Relaxed structures from a DFT study of these cases, among others:
- dicarbonyl(cyclopentadienyl)(ethyl)ruthenium adsorbed on a full inhibitor layer of acetylacetone (enol) (bound by Hacac + NH2* → C5H7O2* + NH3; 3.4 per nm²) on amorphous Si3N4 with 4.3 NH2 and 4.3 NH per nm²
- the reaction [C5H7O2]* + RuCpEt(CO)2 → [C5H7O2]Ru(C5H5)Et(CO)* + CO (RuCpEt(CO)2 = dicarbonyl(cyclopentadienyl)(ethyl)ruthenium) at a full inhibitor layer of acetylacetone (enol) (bound by Hacac + NH2* → C5H7O2* + NH3; 3.4 per nm²) on amorphous Si3N4 with 4.3 NH2 and 4.3 NH per nm²
- the reaction RuCpEt(CO)2 → RuC9H10O2* (in which the surface's Si-N bond parts; RuCpEt(CO)2 = dicarbonyl(cyclopentadienyl)(ethyl)ruthenium) at a full inhibitor layer of acetylacetone (enol) (bound by Hacac + NH2* → C5H7O2* + NH3; 3.4 per nm²) on amorphous Si3N4 with 4.3 NH2 and 4.3 NH per nm²
- the reaction N-H* + RuCpEt(CO)2 → N-RuEt(CO)2* + CpH (RuCpEt(CO)2 = dicarbonyl(cyclopentadienyl)(ethyl)ruthenium) at a full inhibitor layer of acetylacetone (enol) (bound by Hacac + NH2* → C5H7O2* + NH3; 3.4 per nm²) on amorphous Si3N4 with 4.3 NH2 and 4.3 NH per nm²
- the reaction RuCpEt(CO)2 → Ru(C5H5)Et(CO)* + CO (RuCpEt(CO)2 = dicarbonyl(cyclopentadienyl)(ethyl)ruthenium) at a full inhibitor layer of acetylacetone (enol) (bound by Hacac + NH2* → C5H7O2* + NH3; 3.4 per nm²) on amorphous Si3N4 with 4.3 NH2 and 4.3 NH per nm²
- dicarbonyl(cyclopentadienyl)(ethyl)ruthenium adsorbed on a full inhibitor layer of acetylacetone (enol) (bound by Hacac + NH2* → C5H7O2* + NH3; 3.4 per nm²), less one molecule per cell, on amorphous Si3N4 with 4.3 NH2 and 4.3 NH per nm²
- the reaction RuCpEt(CO)2 → RuC9H10O2* (in which the surface's Si-N bond parts; RuCpEt(CO)2 = dicarbonyl(cyclopentadienyl)(ethyl)ruthenium) at a full inhibitor layer of acetylacetone (enol) (bound by Hacac + NH2* → C5H7O2* + NH3; 3.4 per nm²), less one molecule per cell, on amorphous Si3N4 with 4.3 NH2 and 4.3 NH per nm²
- the reaction [C5H7O2]* + RuCpEt(CO)2 → [C5H7O2]Ru(C5H5)Et(CO)* + CO (RuCpEt(CO)2 = dicarbonyl(cyclopentadienyl)(ethyl)ruthenium) at a full inhibitor layer of acetylacetone (enol) (bound by Hacac + NH2* → C5H7O2* + NH3; 3.4 per nm²), less one molecule per cell, on amorphous Si3N4 with 4.3 NH2 and 4.3 NH per nm²

They can include metastable forms and reference structures, such as a clean host or a free molecule. Learned potentials proposed many of the starting structures, and made any amorphous part.

A slab (C15H43N43O6Si31), relaxed in r2SCAN+rVV10 with the first 39 atoms held:
138
Lattice="10.7284 0 0 0.5929 10.8538 0 0 0 27.5" pbc="T T F"
H 2.188 4.547 6
H 5.754 2.33 6.18
H 10.494 4.261 6.169
H 3.997 7.335 6.398
H 6.981 8.052 6.417
H 3.483 2.948 6.589
H 6.258 10.457 6.727
H 5.228 4.859 6.786
Si 1.007 4.577 6.898
H 1.956 8.568 7.009
H 10.335 1.802 7.178
N 3.734 6.919 7.282
Si 5.192 1.868 7.478
N 3.711 2.662 7.536
N 8.811 6.255 7.483
H 2.967 10.382 7.474
N 5.474 0.144 7.553
H 8.732 0.884 7.605
H 11.187 8.916 7.608
N 0.959 6.191 7.706
Si 7.428 7.49 7.714
N 8.138 0.096 7.828
Si 4.791 5.75 7.882
Si 2.231 7.385 7.867
N 10.335 8.554 8.019
N 1.193 3.546 8.275
Si 10.277 6.88 8.401
N 3.258 10.443 8.433
Si 10.619 2.415 8.501
N 6.178 6.616 8.522
Si 6.697 0.455 8.707
N 6.376 2.136 8.839
Si 2.889 3.427 8.774
Si 9.291 9.658 8.783
Si 8.696 4.95 8.914
N 7.897 8.588 8.904
N 9.094 3.269 8.985
N 3.942 4.813 9.137
N 2.371 7.853 9.543
N 0.536 1.125 9.546
Si 2.257 0.796 9.61
Si 3.486 9.263 9.633
Si 7.5 3.029 9.84
N 9.793 5.967 9.791
N 7.274 4.742 9.889
N 3.063 2.267 10.004
N 4.986 8.641 10.016
Si 6.645 8.922 10.042
Si 6.428 6.2 10.213
N 9.652 10.491 10.318
N 7.111 10.533 10.354
Si 3.938 5.092 10.826
N 3.421 10.566 10.803
Si 10.53 0.249 10.888
Si 1.965 7.07 11.106
N 7.052 7.587 11.092
N 5.016 6.291 11.239
N 2.317 5.341 11.313
N 7.797 2.469 11.451
Si 10.024 5.755 11.455
Si 8.432 10.318 11.525
Si 3.672 2.446 11.617
N 4.654 3.785 11.588
Si 4.7 7.949 11.624
N 0.973 9.683 11.643
N 11.109 7.051 11.746
N 10.518 4.122 11.809
N 3.037 7.984 12.142
N 4.751 1.264 12.227
N 10.506 1.362 12.233
Si 4.393 10.698 12.244
Si 9.439 2.765 12.291
Si 1.431 4.235 12.34
H 5.167 3.983 12.445
Si 10.657 8.562 12.443
N 8.977 8.848 12.385
Si 6.475 1.761 12.544
N 8.721 6.03 12.541
Si 7.926 7.516 12.525
N 2.228 2.707 12.596
N 5.28 9.271 12.601
N 7.37 0.355 12.887
Si 2.157 9.345 12.87
Si 1.278 1.369 13.182
H 8.532 5.317 13.236
N 2.953 10.831 13.313
H 5.265 9.039 13.596
H 7.634 0.051 13.814
N 6.231 2.881 13.817
H 3.733 5.998 13.789
N 9.06 3.136 13.919
O 1.253 4.884 13.895
O 6.987 7.576 13.926
N 0.888 8.758 13.895
H 3.858 4.264 14.108
H 7.087 3.286 14.191
H 9.698 3.774 14.392
H 8.964 2.315 14.516
H 5.582 2.606 14.54
C 3.549 5.221 14.535
H 1.036 8.02 14.572
O 0.72 1.656 14.718
C 2.104 5.165 14.871
H 9.316 6.959 14.997
O 4.372 8.191 15.039
H 9.262 8.726 15.106
C 7.356 7.792 15.188
H 4.158 5.435 15.411
H 3.194 0.984 15.546
C 8.815 7.799 15.482
O 8.976 0.612 15.583
C 1.138 1.301 15.926
O 10.064 4.936 15.97
H 2.786 2.628 16.053
C 1.664 5.392 16.144
C 5.015 8.174 16.09
C 2.573 1.57 16.23
C 6.447 8.017 16.184
C 9.623 0.382 16.602
C 0.31 5.274 16.638
H 8.994 7.736 16.553
C 0.282 0.752 16.827
H 2.426 5.656 16.867
H 6.872 8.111 17.176
H 3.228 8.515 17.217
H 2.823 1.315 17.258
C 4.287 8.347 17.407
H 8.551 10.205 17.471
H 0.693 0.519 17.801
C 9.556 10.508 17.756
H 4.417 7.46 18.033
H 4.702 9.19 17.965
H 10.143 9.634 18.05
C 10.861 5.593 18.111
H 0.516 6.592 18.337
H 9.808 5.527 18.376
H 8.913 0.314 18.627
H 0.706 4.889 18.72

A slab (C24H53N43O8RuSi31), relaxed in r2SCAN+rVV10 with the first 39 atoms held:
160
Lattice="10.7284 0 0 0.5929 10.8538 0 0 0 30" pbc="T T F"
H 2.188 4.547 6
H 5.754 2.33 6.18
H 10.494 4.261 6.169
H 3.997 7.335 6.398
H 6.981 8.052 6.417
H 3.483 2.948 6.589
H 6.258 10.457 6.727
H 5.228 4.859 6.786
Si 1.007 4.577 6.898
H 1.956 8.568 7.009
H 10.335 1.802 7.178
N 3.734 6.919 7.282
Si 5.192 1.868 7.478
N 3.711 2.662 7.536
N 8.811 6.255 7.483
H 2.967 10.382 7.474
N 5.474 0.144 7.553
H 8.732 0.884 7.606
H 11.187 8.916 7.608
N 0.959 6.191 7.706
Si 7.428 7.49 7.714
N 8.138 0.096 7.828
Si 4.791 5.75 7.882
Si 2.231 7.385 7.867
N 10.335 8.554 8.019
N 1.193 3.546 8.275
Si 10.277 6.88 8.401
N 3.258 10.443 8.433
Si 10.619 2.415 8.501
N 6.178 6.616 8.522
Si 6.697 0.455 8.707
N 6.376 2.136 8.839
Si 2.889 3.427 8.774
Si 9.291 9.658 8.783
Si 8.696 4.95 8.914
N 7.897 8.588 8.904
N 9.094 3.269 8.985
N 3.942 4.813 9.137
N 2.371 7.853 9.543
Si 2.263 0.801 9.616
N 0.539 1.141 9.56
Si 3.489 9.266 9.636
Si 7.512 3.014 9.839
N 9.786 5.965 9.784
N 7.267 4.729 9.899
N 3.061 2.279 10.022
N 4.991 8.643 10
Si 6.646 8.924 10.037
Si 6.426 6.204 10.204
N 9.646 10.525 10.317
N 7.106 10.535 10.351
Si 3.904 5.112 10.828
N 3.451 10.578 10.796
Si 10.53 0.267 10.899
Si 1.957 7.076 11.093
N 7.043 7.586 11.083
N 5.011 6.295 11.21
N 2.285 5.336 11.298
Si 10.019 5.757 11.446
N 7.773 2.449 11.474
Si 8.43 10.338 11.518
Si 4.717 7.959 11.611
N 0.98 9.689 11.609
Si 3.636 2.453 11.66
N 4.536 3.851 11.737
N 11.098 7.061 11.716
H 5.54 3.89 11.805
N 10.505 4.115 11.788
N 3.046 7.995 12.108
N 4.758 1.291 12.248
N 10.48 1.354 12.276
Si 9.442 2.773 12.31
Si 1.406 4.234 12.349
Si 4.4 10.704 12.255
Si 10.653 8.573 12.411
N 8.965 8.858 12.36
N 8.707 6.029 12.517
Si 7.914 7.518 12.522
Si 6.469 1.729 12.603
N 2.183 2.698 12.626
N 5.291 9.278 12.602
Si 2.164 9.346 12.847
N 7.403 0.363 12.932
Si 1.252 1.331 13.25
H 8.603 5.359 13.272
N 2.962 10.823 13.288
H 3.57 6.243 13.455
H 5.222 9.04 13.602
H 5.484 3.418 13.847
N 0.894 8.745 13.841
H 7.869 10.644 13.756
N 9.082 3.256 13.913
H 7.139 3.491 13.934
O 1.193 4.936 13.868
O 6.96 7.566 13.894
N 6.327 2.863 13.952
H 3.787 4.595 14.043
C 3.452 5.596 14.321
H 9.762 3.853 14.383
H 1.032 8.026 14.539
H 8.784 2.553 14.582
C 2.032 5.527 14.718
O 0.707 1.365 14.824
H 9.249 6.936 14.985
O 4.362 8.284 15.047
H 9.292 8.702 15.005
H 3.045 2.68 15.102
H 4.065 5.994 15.114
C 7.343 7.883 15.15
H 8.173 1.024 15.294
C 8.796 7.825 15.427
H 6.177 5.59 15.692
H 10.726 10.302 15.702
O 4.54 0.143 15.903
C 1.524 1.412 15.913
H 1.711 3.485 15.934
C 1.604 5.992 15.927
C 5.174 1.113 16.024
C 2.371 2.617 15.96
O 10.165 5.05 16.021
C 6.468 8.204 16.131
C 5.02 8.276 16.089
Ru 6.159 2.622 16.215
C 7.861 1.324 16.304
H 11.075 8.727 16.436
C 6.081 4.904 16.522
H 2.35 6.495 16.529
H 8.981 7.811 16.497
C 0.337 5.701 16.559
C 10.905 9.783 16.638
H 9.391 2.863 16.652
H 3.87 4.609 16.67
H 7.567 0.387 16.79
H 2.958 2.641 16.867
C 1.558 0.556 16.963
H 9.904 1.239 17.033
C 4.863 4.369 17.005
C 9.05 1.908 17.057
H 8.207 4.619 17.115
H 6.915 8.353 17.107
C 7.166 4.376 17.266
H 3.277 8.418 17.335
H 10.028 9.855 17.284
C 4.35 8.291 17.43
C 1.361 10.278 17.403
H 2.316 0.808 17.694
C 5.199 3.427 18.022
C 10.925 6.171 17.985
H 4.576 7.36 17.961
H 4.744 9.108 18.039
H 8.821 2.071 18.109
H 0.55 7.197 18.12
C 6.615 3.434 18.196
H 9.892 6.073 18.316
O 1.653 9.722 18.461
H 4.502 2.845 18.605
H 0.828 5.545 18.623
H 7.151 2.878 18.947
C 1.179 2.784 19.344
O 0.197 2.521 19.828

A slab (C23H53N43O7RuSi31), relaxed in r2SCAN+rVV10 with the first 39 atoms held:
158
Lattice="10.7284 0 0 0.5929 10.8538 0 0 0 30" pbc="T T F"
H 2.188 4.547 6
H 5.754 2.33 6.18
H 10.494 4.261 6.169
H 3.997 7.335 6.398
H 6.981 8.052 6.417
H 3.483 2.948 6.589
H 6.258 10.457 6.727
H 5.228 4.859 6.786
Si 1.007 4.577 6.898
H 1.956 8.568 7.009
H 10.335 1.802 7.178
N 3.734 6.919 7.282
Si 5.192 1.868 7.478
N 3.711 2.662 7.536
N 8.811 6.255 7.483
H 2.967 10.382 7.474
N 5.474 0.144 7.553
H 8.732 0.884 7.606
H 11.187 8.916 7.608
N 0.959 6.191 7.706
Si 7.428 7.49 7.714
N 8.138 0.096 7.828
Si 4.791 5.75 7.882
Si 2.231 7.385 7.867
N 10.335 8.554 8.019
N 1.193 3.546 8.275
Si 10.277 6.88 8.401
N 3.258 10.443 8.433
Si 10.619 2.415 8.501
N 6.178 6.616 8.522
Si 6.697 0.455 8.707
N 6.376 2.136 8.839
Si 2.889 3.427 8.774
Si 9.291 9.658 8.783
Si 8.696 4.95 8.914
N 7.897 8.588 8.904
N 9.094 3.269 8.985
N 3.942 4.813 9.137
N 2.371 7.853 9.543
Si 2.267 0.801 9.62
N 0.544 1.144 9.565
Si 3.49 9.266 9.637
Si 7.5 3.023 9.848
N 9.791 5.963 9.783
N 7.273 4.735 9.895
N 3.064 2.284 10.026
N 4.989 8.634 10.005
Si 6.645 8.92 10.037
Si 6.424 6.196 10.211
N 7.102 10.533 10.349
N 9.646 10.531 10.317
Si 3.922 5.096 10.815
N 3.457 10.577 10.799
Si 10.531 0.27 10.902
Si 1.964 7.07 11.094
N 7.039 7.584 11.085
N 5.011 6.283 11.237
N 2.304 5.333 11.304
Si 10.024 5.754 11.443
N 7.786 2.452 11.474
Si 8.427 10.345 11.516
N 4.638 3.792 11.608
Si 4.716 7.954 11.617
N 0.981 9.688 11.604
Si 3.645 2.449 11.66
N 11.104 7.058 11.713
N 10.514 4.113 11.791
N 3.045 7.99 12.115
N 4.747 1.285 12.277
N 10.49 1.356 12.283
Si 9.443 2.773 12.311
Si 1.415 4.232 12.347
Si 4.398 10.698 12.267
H 5.112 4.124 12.431
Si 10.651 8.572 12.402
N 8.963 8.861 12.354
N 8.716 6.031 12.517
Si 7.918 7.517 12.518
Si 6.467 1.753 12.577
N 2.199 2.7 12.644
N 5.289 9.271 12.611
Si 2.159 9.342 12.845
N 7.395 0.378 12.922
Si 1.258 1.33 13.261
H 8.609 5.354 13.265
N 2.958 10.815 13.294
H 3.614 6.171 13.428
H 5.226 9.032 13.61
H 7.837 10.659 13.741
N 0.886 8.744 13.837
N 9.067 3.268 13.908
H 7.033 3.57 13.935
O 1.208 4.941 13.866
O 6.969 7.56 13.897
N 6.318 2.841 13.969
H 5.392 3.244 14.044
H 3.781 4.532 14.092
C 3.48 5.559 14.316
H 9.762 3.839 14.388
H 1.022 8.022 14.532
H 8.728 2.579 14.57
C 2.054 5.525 14.711
O 0.721 1.366 14.838
H 9.272 6.953 14.974
H 9.301 8.719 14.988
H 3.042 2.703 15.139
H 4.103 5.966 15.098
C 7.359 7.882 15.149
O 4.372 8.246 15.071
H 8.18 0.992 15.349
C 8.815 7.84 15.416
H 10.761 10.288 15.708
H 6.255 5.581 15.767
O 4.561 0.131 15.91
C 1.528 1.424 15.935
H 1.682 3.501 15.933
C 1.636 5.999 15.919
C 2.354 2.645 15.985
O 10.187 5.076 16.022
C 5.197 1.095 16.061
C 5.041 8.249 16.107
C 6.489 8.193 16.137
Ru 6.188 2.603 16.271
C 7.892 1.311 16.361
H 11.103 8.71 16.442
H 2.39 6.495 16.517
H 9.006 7.83 16.485
H 9.456 2.832 16.604
C 6.137 4.886 16.586
C 0.367 5.717 16.557
C 10.945 9.767 16.642
H 3.918 4.629 16.703
H 7.604 0.388 16.874
H 2.93 2.688 16.9
C 1.57 0.569 16.983
C 4.902 4.365 17.046
H 9.934 1.223 17.083
C 9.097 1.914 17.071
H 6.942 8.348 17.108
H 8.248 4.563 17.201
C 7.203 4.335 17.339
H 10.073 9.848 17.295
H 3.306 8.311 17.374
C 1.407 10.258 17.399
C 4.387 8.275 17.456
H 2.31 0.838 17.728
C 10.968 6.175 17.988
H 4.698 7.403 18.04
H 4.713 9.161 18.007
H 8.884 2.15 18.114
C 5.21 3.409 18.058
H 0.667 7.169 18.15
C 6.626 3.39 18.252
H 9.926 6.148 18.301
O 1.726 9.678 18.436
H 4.499 2.83 18.629
H 0.804 5.484 18.623
H 7.141 2.821 19.008

A slab (C15H43N43O6Si31), relaxed in r2SCAN+rVV10 with the first 39 atoms held:
138
Lattice="10.7284 0 0 0.5929 10.8538 0 0 0 27.5" pbc="T T F"
H 2.188 4.547 6
H 5.754 2.33 6.18
H 10.494 4.261 6.169
H 3.997 7.335 6.398
H 6.981 8.052 6.417
H 3.483 2.948 6.589
H 6.258 10.457 6.727
H 5.228 4.859 6.786
Si 1.007 4.577 6.898
H 1.956 8.568 7.009
H 10.335 1.802 7.178
N 3.734 6.919 7.282
Si 5.192 1.868 7.478
N 3.711 2.662 7.536
N 8.811 6.255 7.483
H 2.967 10.382 7.474
N 5.474 0.144 7.553
H 8.732 0.884 7.605
H 11.187 8.916 7.608
N 0.959 6.191 7.706
Si 7.428 7.49 7.714
N 8.138 0.096 7.828
Si 4.791 5.75 7.882
Si 2.231 7.385 7.867
N 10.335 8.554 8.019
N 1.193 3.546 8.275
Si 10.277 6.88 8.401
N 3.258 10.443 8.433
Si 10.619 2.415 8.501
N 6.178 6.616 8.522
Si 6.697 0.455 8.707
N 6.376 2.136 8.839
Si 2.889 3.427 8.774
Si 9.291 9.658 8.783
Si 8.696 4.95 8.914
N 7.897 8.588 8.904
N 9.094 3.269 8.985
N 3.942 4.813 9.137
N 2.371 7.853 9.543
N 0.548 1.138 9.549
Si 2.267 0.796 9.614
Si 3.491 9.26 9.631
Si 7.498 3.025 9.843
N 9.782 5.976 9.791
N 7.274 4.739 9.894
N 3.067 2.27 10.008
N 4.986 8.624 10.005
Si 6.644 8.921 10.039
Si 6.425 6.197 10.218
N 7.106 10.534 10.336
N 9.652 10.54 10.3
Si 3.935 5.09 10.83
N 3.432 10.561 10.803
Si 10.535 0.266 10.88
Si 1.969 7.076 11.105
N 7.042 7.587 11.1
N 2.314 5.346 11.314
N 5.016 6.286 11.253
N 7.792 2.453 11.456
Si 10.018 5.765 11.45
Si 8.436 10.359 11.5
Si 3.662 2.45 11.629
N 4.645 3.788 11.606
Si 4.718 7.95 11.626
N 0.981 9.684 11.593
N 0.385 7.057 11.742
N 10.502 4.122 11.797
N 3.046 7.998 12.139
N 4.74 1.267 12.238
N 10.499 1.362 12.245
Si 9.427 2.767 12.29
Si 1.417 4.24 12.334
N 8.982 8.875 12.315
Si 4.383 10.707 12.256
Si 10.652 8.581 12.409
H 5.127 3.982 12.482
N 8.708 6.03 12.542
Si 7.956 7.537 12.515
Si 6.463 1.756 12.553
N 2.215 2.72 12.601
N 5.266 9.281 12.593
Si 2.146 9.367 12.838
N 7.394 0.375 12.897
Si 1.269 1.381 13.198
N 2.94 10.841 13.305
H 8.923 5.631 13.453
H 5.791 9.29 13.462
H 7.778 10.648 13.704
N 6.211 2.865 13.834
H 3.599 6.175 13.796
N 9.062 3.098 13.935
O 1.181 4.915 13.855
N 0.869 8.801 13.859
O 7.17 7.821 13.954
H 6.276 5.341 14.131
H 7.084 3.243 14.196
H 9.664 3.776 14.394
H 3.765 4.515 14.374
H 8.999 2.271 14.515
H 5.617 2.512 14.574
C 3.373 5.504 14.631
H 0.964 8.111 14.593
O 0.742 1.625 14.754
C 1.903 5.448 14.826
H 9.599 0.028 14.889
C 6.595 7.248 15.006
C 6.633 5.772 15.068
O 6.348 10.212 15.147
H 3.42 1.735 15.241
H 7.668 5.446 15.209
O 9.76 5.596 15.374
H 3.872 5.878 15.521
C 1.43 1.355 15.886
H 2.57 3.142 15.897
H 6.036 5.39 15.893
C 9.906 10.844 15.939
C 2.73 2.069 16.024
C 1.302 5.92 15.957
C 6.026 8.011 15.983
C 5.957 9.454 16.041
H 9.134 10.09 16.083
H 8.916 0.973 16.217
C 10.603 5.935 16.212
H 1.948 6.317 16.729
C 0.962 0.504 16.823
H 5.608 7.469 16.821
C 11.084 10.519 16.816
H 3.184 1.886 16.995
H 4.236 10.083 17.105
C 5.317 10.039 17.275
H 5.089 0.199 17.427
C 10.167 6.423 17.563
H 10.335 7.505 17.624
O 11.039 9.565 17.587
H 1.594 0.342 17.688
H 9.108 6.216 17.708
H 5.488 9.434 18.165
H 10.756 5.965 18.359

A slab (C15H43N43O6Si31), relaxed in r2SCAN+rVV10 with the first 39 atoms held:
138
Lattice="10.7284 0 0 0.5929 10.8538 0 0 0 27.5" pbc="T T F"
H 2.188 4.547 6
H 5.754 2.33 6.18
H 10.494 4.261 6.169
H 3.997 7.335 6.398
H 6.981 8.052 6.417
H 3.483 2.948 6.589
H 6.258 10.457 6.727
H 5.228 4.859 6.786
Si 1.007 4.577 6.898
H 1.956 8.568 7.009
H 10.335 1.802 7.178
N 3.734 6.919 7.282
Si 5.192 1.868 7.478
N 3.711 2.662 7.536
N 8.811 6.255 7.483
H 2.967 10.382 7.474
N 5.474 0.144 7.553
H 8.732 0.884 7.605
H 11.187 8.916 7.608
N 0.959 6.191 7.706
Si 7.428 7.49 7.714
N 8.138 0.096 7.828
Si 4.791 5.75 7.882
Si 2.231 7.385 7.867
N 10.335 8.554 8.019
N 1.193 3.546 8.275
Si 10.277 6.88 8.401
N 3.258 10.443 8.433
Si 10.619 2.415 8.501
N 6.178 6.616 8.522
Si 6.697 0.455 8.707
N 6.376 2.136 8.839
Si 2.889 3.427 8.774
Si 9.291 9.658 8.783
Si 8.696 4.95 8.914
N 7.897 8.588 8.904
N 9.094 3.269 8.985
N 3.942 4.813 9.137
N 2.371 7.853 9.543
N 0.548 1.138 9.549
Si 2.267 0.796 9.614
Si 3.491 9.26 9.631
Si 7.499 3.025 9.843
N 9.781 5.976 9.792
N 7.275 4.739 9.893
N 3.068 2.27 10.008
N 4.986 8.625 10.005
Si 6.643 8.922 10.039
Si 6.425 6.196 10.217
N 7.106 10.533 10.337
N 9.651 10.541 10.299
Si 3.935 5.089 10.829
N 3.433 10.561 10.803
Si 10.535 0.266 10.88
Si 1.97 7.076 11.105
N 7.04 7.587 11.1
N 2.315 5.346 11.314
N 5.016 6.286 11.251
N 7.791 2.453 11.457
Si 10.018 5.765 11.45
Si 8.436 10.359 11.499
Si 3.661 2.45 11.63
N 4.645 3.789 11.607
Si 4.72 7.949 11.626
N 0.979 9.684 11.595
N 0.386 7.056 11.742
N 10.501 4.122 11.797
N 3.047 7.998 12.139
N 4.739 1.267 12.239
N 10.497 1.362 12.246
Si 9.427 2.767 12.291
Si 1.416 4.24 12.332
N 8.983 8.875 12.315
Si 4.382 10.707 12.257
Si 10.652 8.58 12.409
H 5.129 3.983 12.482
N 8.708 6.031 12.543
Si 7.955 7.538 12.515
Si 6.463 1.755 12.553
N 2.214 2.72 12.601
N 5.266 9.282 12.594
Si 2.146 9.366 12.838
N 7.394 0.374 12.896
Si 1.267 1.381 13.197
N 2.939 10.841 13.304
H 8.931 5.644 13.458
H 5.792 9.291 13.462
H 7.786 10.649 13.706
N 6.212 2.862 13.836
H 3.588 6.184 13.776
N 9.065 3.098 13.938
O 1.18 4.914 13.855
N 0.87 8.799 13.859
O 7.168 7.824 13.953
H 6.28 5.346 14.104
H 7.089 3.231 14.201
H 9.648 3.8 14.384
H 3.774 4.539 14.39
H 9.043 2.273 14.525
H 5.617 2.508 14.574
C 3.369 5.528 14.625
H 0.967 8.106 14.591
O 0.74 1.621 14.754
C 1.899 5.462 14.82
H 9.615 0.023 14.887
C 6.625 5.766 15.05
C 6.592 7.244 15
H 3.414 1.728 15.236
H 7.656 5.435 15.203
O 6.345 10.208 15.16
O 9.754 5.604 15.372
H 3.86 5.929 15.507
C 1.425 1.351 15.887
H 2.573 3.134 15.905
H 6.013 5.379 15.862
C 1.296 5.941 15.946
C 9.905 10.827 15.931
C 2.729 2.059 16.025
C 6.027 8 15.984
C 5.965 9.444 16.054
H 9.147 10.055 16.058
H 8.883 0.942 16.208
C 10.599 5.952 16.205
H 1.943 6.346 16.714
C 0.953 0.509 16.829
H 5.611 7.454 16.82
C 11.072 10.529 16.833
H 3.184 1.867 16.993
H 4.26 10.023 17.177
C 5.348 10.017 17.305
H 5.092 0.189 17.441
C 10.165 6.45 17.553
H 10.304 7.536 17.598
O 11.014 9.601 17.635
H 1.582 0.353 17.698
H 9.114 6.214 17.713
H 5.574 9.421 18.189
H 10.776 6.02 18.35

A slab (C24H53N43O8RuSi31), relaxed in r2SCAN+rVV10 with the first 39 atoms held:
160
Lattice="10.7284 0 0 0.5929 10.8538 0 0 0 30" pbc="T T F"
H 2.188 4.547 6
H 5.754 2.33 6.18
H 10.494 4.261 6.169
H 3.997 7.335 6.398
H 6.981 8.052 6.418
H 3.483 2.948 6.589
H 6.258 10.457 6.727
H 5.228 4.859 6.786
Si 1.007 4.577 6.898
H 1.956 8.568 7.009
H 10.335 1.802 7.178
N 3.734 6.919 7.282
Si 5.192 1.868 7.478
N 3.711 2.662 7.536
N 8.811 6.255 7.483
H 2.967 10.382 7.474
N 5.474 0.144 7.553
H 8.732 0.884 7.606
H 11.187 8.916 7.608
N 0.959 6.191 7.706
Si 7.428 7.49 7.714
N 8.138 0.096 7.828
Si 4.791 5.75 7.882
Si 2.231 7.385 7.867
N 10.335 8.554 8.019
N 1.193 3.546 8.275
Si 10.277 6.88 8.401
N 3.258 10.443 8.433
Si 10.619 2.415 8.501
N 6.178 6.616 8.522
Si 6.697 0.455 8.707
N 6.376 2.136 8.839
Si 2.889 3.427 8.774
Si 9.291 9.658 8.783
Si 8.696 4.95 8.914
N 7.897 8.588 8.904
N 9.094 3.269 8.985
N 3.942 4.813 9.137
N 2.371 7.853 9.543
N 0.549 1.139 9.549
Si 2.268 0.796 9.613
Si 3.491 9.26 9.63
Si 7.498 3.025 9.843
N 9.781 5.977 9.792
N 7.274 4.739 9.893
N 3.07 2.27 10.008
N 4.986 8.625 10.004
Si 6.643 8.922 10.039
Si 6.426 6.197 10.217
N 7.106 10.534 10.338
N 9.65 10.542 10.299
Si 3.935 5.089 10.829
N 3.434 10.561 10.802
Si 10.534 0.265 10.877
Si 1.969 7.074 11.103
N 7.037 7.589 11.103
N 5.015 6.285 11.25
N 2.314 5.344 11.311
N 7.793 2.454 11.458
Si 10.016 5.765 11.451
Si 8.435 10.359 11.5
Si 3.663 2.448 11.629
N 4.643 3.788 11.609
Si 4.722 7.949 11.626
N 0.978 9.683 11.59
N 0.386 7.054 11.745
N 10.501 4.121 11.795
N 3.047 7.997 12.136
N 4.741 1.267 12.242
N 10.496 1.359 12.245
Si 9.429 2.768 12.29
Si 1.417 4.238 12.329
N 8.982 8.873 12.313
Si 4.386 10.706 12.255
Si 10.65 8.58 12.405
H 5.131 3.983 12.483
N 8.702 6.031 12.539
Si 7.95 7.538 12.521
Si 6.466 1.756 12.558
N 2.212 2.714 12.597
N 5.266 9.281 12.595
Si 2.146 9.364 12.832
N 7.398 0.375 12.899
Si 1.266 1.375 13.186
N 2.939 10.839 13.299
H 8.908 5.629 13.451
H 5.786 9.29 13.467
H 7.779 10.647 13.705
N 6.214 2.867 13.838
H 3.607 6.219 13.783
N 9.076 3.098 13.937
O 1.195 4.9 13.854
N 0.869 8.802 13.858
O 7.168 7.827 13.958
H 6.245 5.357 14.138
H 7.086 3.244 14.207
H 9.651 3.805 14.389
H 3.796 4.568 14.375
H 9.032 2.274 14.522
H 5.618 2.519 14.578
C 3.382 5.551 14.62
H 0.987 8.088 14.565
O 0.744 1.588 14.763
C 1.91 5.484 14.801
C 6.58 7.262 15.013
H 3.456 1.655 15.094
C 6.61 5.784 15.074
O 6.351 10.228 15.145
H 7.643 5.451 15.208
H 10.351 10.603 15.162
O 9.761 5.613 15.329
H 3.859 5.945 15.514
H 2.696 3.14 15.683
C 1.487 1.411 15.865
C 2.82 2.074 15.882
H 6.016 5.406 15.903
C 1.297 6.033 15.889
C 6.018 8.029 15.988
H 8.98 0.996 16.141
C 10.597 6.116 16.091
C 5.985 9.475 16.056
C 10.013 10.849 16.17
H 9.248 10.144 16.494
H 1.935 6.488 16.636
H 3.312 1.941 16.843
H 5.58 7.497 16.823
C 1.051 0.699 16.934
C 11.155 10.825 17.135
C 10.147 6.875 17.305
H 9.063 6.973 17.314
H 4.337 10.061 17.27
C 5.431 10.063 17.328
H 5.184 0.237 17.434
C 8.807 3.442 17.371
H 10.611 7.864 17.351
H 1.734 0.628 17.772
O 9.834 3.461 17.834
H 10.475 6.354 18.209
H 5.697 9.474 18.206
O 11.008 10.136 18.173
O 3.162 7.631 18.32
C 2.528 8.453 18.863
H 3.395 0.973 19.556
H 10.15 8.384 19.563
Ru 1.67 9.773 19.767
H 0.948 1.983 19.991
H 1.054 6.503 20.059
C 2.653 0.583 20.236
C 10.863 8.45 20.389
C 1.376 1.127 20.494
C 0.561 7.068 20.855
C 3.371 10.262 21.045
H 4.236 9.619 21.099
H 10.436 6.471 21.205
H 10.348 8.967 21.206
C 0.725 0.357 21.495
H 1.274 7.124 21.681
C 2.191 10.129 21.843
H 10.478 0.551 21.911
H 2.018 9.385 22.604
